Relaxed surfaces of HfZrC2 (P4/mmm)

Miller indices refer to the conventional cell with roughly a = 3.3 Å, c = 4.7 Å. A slab's termination, or an adsorbate's site, needn't be the most stable one. Unless it was free, the lattice is the bulk crystal's, which may come from another functional.

A (110) slab with H added as an adsorbate (C16HHf8Zr8), relaxed in RPBE with the first 16 atoms held:
33
Lattice="4.7054 4.7053 0 -4.7054 4.7053 0 0 0 22.0579" pbc="T T F"
C -2.353 2.353 6.237
C 2.353 2.353 6.237
C 0 0 6.266
Zr -2.353 4.705 6.32
C 0 4.705 6.266
Zr 2.353 4.705 6.32
Hf 0 2.353 6.362
Hf 0 7.058 6.362
Hf 0 0 8.618
Zr -2.353 2.353 8.624
C 0 2.353 8.599
Zr 2.353 2.353 8.624
C -2.353 4.705 8.593
Hf 0 4.705 8.618
C 2.353 4.705 8.593
C 0 7.058 8.599
Hf 0 2.353 10.932
Zr -2.354 4.706 10.936
Zr 2.354 4.704 10.907
Hf 0.001 7.056 10.932
C -2.351 2.356 10.98
C -4.702 4.703 10.97
C -0.004 4.703 10.973
C -2.351 7.055 10.978
Zr 2.356 2.39 13.216
Hf 0.041 4.701 13.183
Hf 4.67 4.701 13.18
Zr 2.356 7.013 13.218
C 0.007 2.345 13.294
C 2.359 4.699 13.318
C 0.006 7.052 13.293
C -2.345 4.698 13.385
H -2.413 4.784 14.51
